Relaxed crystal structures

Ti3Zn2O (P4132), relaxed in r2SCAN:
{"group": "P4_132", "cell": {"a": 6.808}, "sites": [["Ti", "12d", 0.125, 0.2084, 0.4584], ["Zn", "8c", 0.0717, 0.0717, 0.0717], ["O", "4a", 0.375, 0.375, 0.375]]}

Ti6In2O (C2/m), relaxed in r2SCAN:
{"group": "C2/m", "cell": {"a": 10.444, "b": 5.845, "c": 4.804, "beta": 90.88}, "sites": [["Ti", "4i", 0.1685, 0, 0.2482], ["Ti", "8j", 0.0764, 0.2495, 0.7352], ["In", "4i", 0.3293, 0, 0.756], ["O", "2a", 0, 0, 0]]}

HfTi2O (Cmmm), relaxed in r2SCAN:
{"group": "Cmmm", "cell": {"a": 4.628, "b": 8.333, "c": 3.007}, "sites": [["Hf", "2a", 0, 0, 0], ["Ti", "4j", 0, 0.3275, 0.5], ["O", "2b", 0.5, 0, 0]]}

HfTi2O (C2/c), relaxed in r2SCAN:
{"group": "C2/c", "cell": {"a": 5.379, "b": 9.032, "c": 9.728, "beta": 90.29}, "sites": [["Hf", "8f", 0.3297, 0.001, 0.118], ["Ti", "8f", 0.3319, 0.3309, 0.1208], ["Ti", "8f", 0.3538, 0.6677, 0.1149], ["O", "4e", 0, -0.0029, 0.25], ["O", "4e", 0, 0.3292, 0.25]]}
